Relaxed structures: Fm-3m InTe(100) on P63/mmc Tm(0001)

5 cells of InTe(100) on 9 of Tm(0001), with [001] along [1-100]; the film is strained by +3.0% and −0.9% in the plane and −0.3% along its normal. The learned potential PET-MAD placed the film on the substrate, for up to three pairs of terminations. DFT then relaxed up to 6 Å on each side of the interface, with the rest of the substrate held and the rest of the film rigid, and the same atoms of each slab alone.

The interface (20 In, 20 Te and 45 Tm atoms), relaxed in r2SCAN+rVV10:
85
Lattice="0 6.1451 0 -15.9654 -3.0725 0 0 0 38.4" pbc="T T F"
Tm -14.191 -2.062 7.468
Tm -12.417 1.011 7.468
Tm -8.869 1.011 7.468
Tm -5.321 1.011 7.468
Tm -1.773 1.011 7.468
Tm -10.643 4.083 7.468
Tm -7.095 4.083 7.468
Tm -3.547 4.083 7.468
Tm 0.001 4.083 7.468
Tm -12.417 -1.027 10.254
Tm -8.869 -1.027 10.254
Tm -14.191 2.046 10.254
Tm -10.643 2.046 10.254
Tm -7.095 2.046 10.254
Tm -3.547 2.046 10.254
Tm 0.001 2.046 10.254
Tm -5.321 5.118 10.254
Tm -1.773 5.118 10.254
Tm -14.191 -2.048 13.152
Tm -10.644 -2.048 13.152
Tm -12.417 1.024 13.152
Tm -8.87 1.024 13.152
Tm -5.322 1.024 13.152
Tm -1.774 1.024 13.152
Tm -7.096 4.097 13.152
Tm -3.548 4.097 13.152
Tm 0 4.097 13.152
Tm -15.954 -1.005 15.874
Tm -12.363 -1.015 15.915
Tm -8.824 -1.05 15.922
Tm -14.216 2.029 15.914
Tm -10.687 2.019 15.919
Tm -7.153 2.059 15.919
Tm -3.563 2.067 15.875
Tm -5.292 5.104 15.914
Tm -1.772 5.078 15.891
Tm -14.166 -1.983 18.497
Tm -1.776 0.991 18.456
Tm -5.35 1.097 18.504
Tm -10.547 4.033 18.634
Tm -8.97 0.961 18.656
Tm -12.529 1.083 18.794
Tm -3.5 4.075 18.797
Tm -0.034 4.078 18.799
Tm -6.976 4.165 18.787
Te -4.95 -0.483 21.038
Te -14.524 2.585 21.038
Te -1.753 2.582 21.021
Te -11.233 -0.428 21.074
Te -8.232 2.649 21.076
In -14.47 -0.465 21.248
In -1.754 5.626 21.229
In -8.103 -0.437 21.315
In -11.365 2.628 21.308
In -4.998 2.61 21.251
Te -14.51 -0.441 24.1
Te -4.951 2.635 24.102
Te -1.751 5.644 24.091
Te -8.121 -0.457 24.174
Te -11.345 2.611 24.168
In -4.939 -0.444 24.348
In -14.53 2.626 24.348
In -1.746 2.582 24.337
In -11.32 -0.461 24.355
In -8.144 2.616 24.357
Te -11.334 -0.455 27.387
Te -4.947 -0.455 27.387
Te -14.527 2.618 27.387
Te -8.14 2.618 27.387
Te -1.754 2.618 27.387
In -14.521 -0.454 27.559
In -8.135 -0.454 27.559
In -11.328 2.618 27.559
In -4.942 2.618 27.559
In -1.749 5.691 27.559
In -11.331 -0.457 30.41
In -4.945 -0.458 30.41
In -14.524 2.615 30.41
In -8.138 2.615 30.41
In -1.752 2.615 30.41
Te -14.527 -0.456 30.658
Te -8.141 -0.456 30.658
Te -11.334 2.617 30.658
Te -4.948 2.617 30.658
Te -1.755 5.689 30.658

The strained slab of Fm-3m InTe(100) alone (20 In and 20 Te atoms), relaxed in r2SCAN+rVV10:
40
Lattice="0 6.1451 0 -15.9654 -3.0725 0 0 0 23.04" pbc="T T F"
Te -11.352 -0.472 6.672
Te -4.966 -0.472 6.672
Te -14.545 2.601 6.672
Te -8.159 2.601 6.672
Te -1.773 2.601 6.672
In -14.544 -0.472 6.97
In -8.158 -0.472 6.97
In -11.351 2.601 6.971
In -4.965 2.601 6.971
In -1.772 5.673 6.971
In -11.35 -0.47 9.744
In -4.964 -0.47 9.744
In -14.544 2.602 9.744
In -8.158 2.602 9.744
In -1.771 2.602 9.744
Te -14.544 -0.47 9.944
Te -8.158 -0.47 9.944
Te -11.35 2.602 9.944
Te -4.964 2.602 9.944
Te -1.771 5.675 9.944
Te -11.353 -0.461 13.05
Te -4.966 -0.461 13.05
Te -14.546 2.611 13.05
Te -8.159 2.611 13.05
Te -1.773 2.611 13.05
In -14.54 -0.461 13.222
In -8.154 -0.461 13.222
In -11.347 2.611 13.222
In -4.961 2.611 13.222
In -1.768 5.684 13.222
In -11.35 -0.464 16.073
In -4.964 -0.464 16.073
In -14.543 2.608 16.073
In -8.157 2.608 16.073
In -1.771 2.608 16.073
Te -14.546 -0.463 16.321
Te -8.16 -0.463 16.321
Te -11.353 2.61 16.321
Te -4.967 2.61 16.321
Te -1.774 5.682 16.321
